Relaxed point defects in CaRu2B2 (I4/mmm)

Each is one defect in a periodic cell, named by the atoms that it adds and removes. Nearby atoms may have rearranged, and its site needn't be the most stable one. Unless it was free, the lattice is the bulk crystal's, which may come from another functional.

One interstitial F atom (B26Ca13FRu26), relaxed in r2SCAN with the lattice free:
66
Lattice="0 0 9.874 -9.9454 -1.9891 -4.937 1.9891 -9.9454 4.937" pbc="T T T"
Ru -7.926 -1.968 -2.453
B -5.921 -1.965 -1.859
F -1.966 -1.97 -0.201
Ca -7.936 -7.955 0.022
Ca -7.923 -3.961 0.028
Ca -3.894 -3.891 0.041
Ca -0.038 -0.048 0.041
B -5.938 -9.923 1.87
B -5.951 -5.951 1.87
B -1.971 -5.947 1.903
B -5.944 -1.965 1.903
B -1.966 -1.97 2.108
Ru -7.926 -9.925 2.493
Ru -3.953 -9.919 2.489
Ru -5.944 -7.937 2.491
Ru -1.97 -7.938 2.5
Ru -7.936 -5.954 2.489
Ru 0.025 -5.955 2.484
Ru -3.962 -5.949 2.493
Ru -5.951 -3.96 2.484
Ru -7.935 -1.965 2.5
Ru -1.968 -3.975 2.593
Ru -3.971 -1.968 2.593
Ru 0.039 -1.972 2.593
B -7.905 -11.894 3.14
B 0.027 -7.96 3.078
B -7.929 -7.938 3.112
B -3.959 -7.936 3.112
B -7.956 -3.963 3.078
B -3.983 -3.98 3.14
B 0.044 -3.987 3.14
Ca -1.898 -9.987 4.978
Ca -5.926 -9.929 4.959
Ca -1.968 -5.958 4.965
Ca -5.962 -5.945 4.959
Ca -5.955 -1.968 4.965
Ca -1.966 -1.97 4.989
B -7.924 -11.91 6.782
B -7.93 -7.944 6.807
B -3.959 -7.93 6.807
B 0.028 -7.937 6.84
B -7.934 -3.963 6.84
B -3.964 -3.964 6.782
B 0.028 -3.968 6.782
Ru -7.927 -9.929 7.426
Ru -3.956 -9.919 7.43
Ru -5.944 -7.937 7.428
Ru -1.968 -7.93 7.421
Ru -7.932 -5.955 7.43
Ru -3.962 -5.945 7.426
Ru 0.027 -5.946 7.437
Ru -5.943 -3.963 7.437
Ru -1.967 -3.965 7.35
Ru -3.962 -1.968 7.35
Ru 0.029 -1.971 7.35
Ru 0.025 -9.91 7.53
B -5.944 -9.922 8.049
B -5.945 -5.952 8.049
B -1.97 -5.925 8.015
B -1.987 -9.898 8.077
B -1.966 -1.97 8.16
Ca -3.953 -7.919 9.896
Ca 0.025 -7.927 9.902
Ca -0.045 -3.898 9.915
B -1.971 -9.917 11.719
Ru 0.024 -9.92 12.287
